Relaxed structures: Sc3RhPt3

The amount of Zr in Sc3RhPt3 was varied, by putting it in place of one Sc atom in cells of 70, 28 and 14 atoms. In each cell the atoms and the lattice relaxed.

Sc3RhPt3 (R-3), relaxed in PBEsol:
{"group": "R-3", "cell": {"a": 12.121, "c": 5.522}, "sites": [["Pt", "18f", 0.0459, 0.7893, 0.7115], ["Rh", "3a", 0, 0, 0], ["Rh", "3b", 0, 0, 0.5], ["Sc", "18f", 0.0402, 0.827, 0.2262]]}

Zr substituting for Sc in Sc3RhPt3 (R-3), 3.33% Zr, relaxed in r2SCAN:
70
Lattice="-0.0007 -7.0611 -9.2542 6.1279 3.5566 -9.2735 6.1042 -3.5422 9.2635" pbc="T T T"
Rh 6.149 -3.5 -15.739
Rh 6.121 -3.525 -12.958
Sc 7.644 -5.364 -11.672
Sc 3.758 -3.937 -11.671
Sc 6.94 -1.272 -11.675
Pt 4.282 -1.271 -11.389
Rh 6.109 -3.52 -10.189
Rh 6.125 3.55 -9.26
Pt 7.954 -5.761 -8.978
Pt 3.248 -3.982 -8.977
Pt 7.15 -0.792 -8.983
Sc 5.293 -5.764 -8.701
Sc 8.467 -3.105 -8.704
Sc 4.59 -1.683 -8.691
Sc 9.874 -7.458 -7.978
Sc 0.827 -4.805 -7.976
Sc 7.664 1.716 -7.985
Pt 2.867 -6.596 -7.706
Pt 10.398 -4.799 -7.692
Pt 5.096 0.838 -7.696
Rh 6.121 -3.533 -7.416
Pt 7.149 -7.844 -7.122
Pt 9.37 -0.451 -7.137
Sc 7.652 -5.342 -6.114
Sc 3.775 -3.908 -6.124
Sc 6.939 -1.298 -6.134
Pt 5.066 -6.238 -5.846
Pt 9.005 -3.047 -5.839
Pt 4.278 -1.251 -5.842
Pt 9.386 -7.515 -5.268
Pt 1.03 -4.3 -5.278
Pt 7.974 1.279 -5.273
Zr 2.325 -6.653 -5.002
Sc 10.708 -5.213 -4.987
Sc 5.311 1.291 -4.994
Rh 6.119 -3.53 -4.633
Sc 6.942 -8.336 -4.275
Sc 1.531 -1.799 -4.265
Sc 9.891 -0.409 -4.275
Pt 4.284 -8.362 -3.995
Pt 11.213 -2.713 -3.974
Pt 2.877 0.494 -3.992
Pt 7.952 -5.773 -3.418
Pt 3.227 -4.015 -3.424
Pt 7.142 -0.813 -3.435
Sc 5.29 -5.772 -3.136
Sc 8.466 -3.114 -3.138
Sc 4.581 -1.708 -3.147
Pt 2.864 -6.617 -2.148
Pt 5.084 0.809 -2.141
Rh 6.11 -3.521 -1.856
Pt 7.136 -7.875 -1.57
Pt 1.836 -2.26 -1.573
Pt 9.359 -0.462 -1.574
Sc 4.576 -8.78 -1.28
Sc 11.408 -2.232 -1.281
Sc 2.335 0.404 -1.304
Sc 7.629 -5.356 -0.566
Sc 3.762 -3.953 -0.568
Sc 6.93 -1.282 -0.568
Pt 5.069 -6.268 -0.279
Pt 8.975 -3.056 -0.28
Pt 4.271 -1.285 -0.295
Rh 6.112 -3.528 0.924
Pt 7.949 -5.76 2.129
Sc 5.29 -5.771 2.422
Sc 8.457 -3.103 2.417
Sc 4.595 -1.703 2.404
Rh 6.108 -3.522 3.708
Rh 6.097 -3.529 6.489

Zr substituting for Sc in Sc3RhPt3 (R-3), 3.33% Zr, relaxed in PBEsol:
70
Lattice="0.0023 -6.9936 -9.1912 6.0741 3.5303 -9.2183 6.0462 -3.5169 9.205" pbc="T T T"
Rh 6.098 -3.458 -15.637
Rh 6.064 -3.489 -12.874
Sc 7.599 -5.314 -11.625
Sc 3.715 -3.912 -11.622
Sc 6.871 -1.24 -11.628
Pt 8.905 -3.01 -11.322
Pt 4.235 -1.27 -11.284
Rh 6.057 -3.485 -10.123
Rh 6.072 3.526 -9.204
Pt 7.067 -0.779 -8.955
Pt 7.898 -5.691 -8.949
Pt 3.23 -3.96 -8.949
Sc 5.258 -5.726 -8.62
Sc 8.406 -3.058 -8.623
Sc 4.531 -1.661 -8.607
Sc 9.774 -7.404 -7.952
Sc 7.618 1.705 -7.963
Sc 0.815 -4.739 -7.949
Pt 2.838 -6.512 -7.631
Pt 10.296 -4.77 -7.611
Pt 5.073 0.836 -7.617
Rh 6.069 -3.498 -7.368
Pt 7.067 -7.772 -7.104
Sc 7.603 -5.294 -6.1
Sc 3.73 -3.886 -6.112
Sc 6.87 -1.264 -6.124
Pt 5.041 -6.182 -5.779
Pt 8.915 -2.999 -5.773
Pt 4.23 -1.253 -5.775
Pt 9.312 -7.464 -5.263
Pt 1 -4.254 -5.27
Pt 7.912 1.281 -5.272
Zr 2.314 -6.578 -4.946
Sc 10.591 -5.161 -4.925
Sc 5.271 1.264 -4.936
Rh 6.064 -3.495 -4.604
Sc 6.871 -8.239 -4.274
Sc 1.538 -1.78 -4.264
Sc 9.791 -0.417 -4.275
Pt 4.236 -8.299 -3.939
Pt 11.131 -2.685 -3.916
Pt 2.841 0.513 -3.942
Pt 7.893 -5.705 -3.424
Pt 3.204 -3.999 -3.433
Pt 7.057 -0.807 -3.444
Sc 5.251 -5.736 -3.089
Sc 8.403 -3.07 -3.091
Sc 4.517 -1.691 -3.101
Pt 5.057 0.801 -2.102
Rh 6.055 -3.487 -1.844
Pt 7.052 -7.806 -1.587
Pt 1.829 -2.227 -1.592
Pt 9.284 -0.48 -1.595
Sc 2.325 0.415 -1.273
Sc 4.516 -8.703 -1.242
Sc 11.313 -2.233 -1.243
Sc 7.579 -5.311 -0.588
Sc 3.717 -3.935 -0.59
Sc 6.859 -1.252 -0.593
Pt 4.221 -1.291 -0.268
Pt 5.044 -6.215 -0.244
Pt 8.884 -3.012 -0.247
Rh 6.057 -3.499 0.919
Pt 7.887 -5.694 2.088
Pt 3.222 -3.993 2.096
Sc 5.25 -5.74 2.437
Sc 8.392 -3.061 2.43
Sc 4.531 -1.687 2.413
Rh 6.05 -3.491 3.685
Rh 6.041 -3.504 6.449

Zr substituting for Sc in Sc3RhPt3 (R-3), 8.33% Zr, relaxed in r2SCAN:
28
Lattice="6.1411 3.5809 -3.7255 -6.1025 3.5387 -3.7024 0.0174 7.082 3.6785" pbc="T T T"
Rh 0.051 7.132 -4.642
Rh 6.133 3.592 -3.714
Pt 1.074 9.885 -3.457
Pt 1.873 4.845 -3.426
Pt -2.823 6.63 -3.428
Sc -0.795 4.837 -3.153
Zr 2.365 7.526 -3.18
Sc -1.482 8.938 -3.165
Sc 3.78 3.135 -2.435
Sc -5.257 5.811 -2.434
Sc 1.573 12.385 -2.445
Pt -3.224 4.023 -2.155
Pt 4.324 5.801 -2.177
Pt -0.992 11.445 -2.168
Rh 0.035 7.074 -1.867
Pt 1.04 2.761 -1.583
Pt -4.25 8.387 -1.582
Pt 3.267 10.174 -1.601
Sc -1.517 1.821 -1.3
Sc 5.33 8.415 -1.32
Sc -3.753 11.049 -1.334
Sc 1.554 5.257 -0.569
Sc -2.326 6.693 -0.574
Sc 0.845 9.332 -0.592
Pt -1.032 4.35 -0.295
Pt 2.912 7.565 -0.338
Pt -1.819 9.361 -0.317
Rh 0.012 7.078 0.906

Zr substituting for Sc in Sc3RhPt3 (R-3), 8.33% Zr, relaxed in PBEsol:
28
Lattice="6.0847 3.5558 -3.7137 -6.0414 3.5163 -3.6801 0.0126 7.0169 3.6443" pbc="T T T"
Rh 0.054 7.08 -4.624
Rh 6.078 3.572 -3.701
Pt 1.045 9.813 -3.481
Pt 1.868 4.815 -3.442
Pt -2.784 6.561 -3.446
Zr 2.351 7.479 -3.155
Sc -0.776 4.783 -3.111
Sc -1.487 8.87 -3.131
Sc 3.736 3.098 -2.453
Sc -5.213 5.788 -2.451
Sc 1.577 12.288 -2.476
Pt -3.198 4.016 -2.123
Pt 4.274 5.744 -2.147
Pt -0.964 11.356 -2.141
Rh 0.03 7.017 -1.865
Pt 1.011 2.736 -1.606
Pt -4.198 8.333 -1.61
Pt 3.241 10.07 -1.639
Sc -1.525 1.808 -1.268
Sc 5.287 8.331 -1.303
Sc -3.704 10.974 -1.318
Sc 1.557 5.211 -0.601
Sc -2.316 6.623 -0.603
Sc 0.827 9.272 -0.631
Pt -1.004 4.313 -0.269
Pt 2.874 7.519 -0.326
Pt -1.813 9.27 -0.3
Rh 0.01 7.019 0.89

Zr substituting for Sc in Sc3RhPt3 (R-3), 16.7% Zr, relaxed in r2SCAN:
14
Lattice="-0.0141 -0.0349 5.5553 -0.0446 -7.1307 1.8957 6.1362 3.5822 1.8146" pbc="T T T"
Sc 1.519 -1.831 1.321
Pt 2.887 0.48 1.528
Rh 6.133 3.57 1.835
Sc 0.792 -4.867 3.164
Pt 5.065 0.806 3.403
Pt 1.828 -2.279 4.012
Zr 2.305 0.404 4.236
Rh -0.042 -7.142 4.687
Sc 3.726 -3.991 5.007
Pt 4.264 -1.318 5.247
Pt 0.995 -4.35 5.86
Sc 5.294 1.275 6.104
Pt 3.21 -4.073 7.718
Sc 4.574 -1.751 7.96

Zr substituting for Sc in Sc3RhPt3 (R-3), 16.7% Zr, relaxed in PBEsol:
14
Lattice="-0.0186 -0.0473 5.52 -0.0402 -7.0748 1.8999 6.0785 3.543 1.7898" pbc="T T T"
Sc 1.523 -1.818 1.293
Pt 2.856 0.491 1.535
Rh 6.072 3.536 1.812
Sc 0.78 -4.817 3.131
Pt 5.035 0.791 3.405
Pt 1.821 -2.267 3.966
Zr 2.292 0.399 4.224
Rh -0.041 -7.091 4.675
Sc 3.682 -3.984 4.957
Pt 4.217 -1.332 5.237
Pt 0.965 -4.331 5.809
Sc 5.253 1.232 6.085
Pt 3.186 -4.081 7.645
Sc 4.507 -1.757 7.933
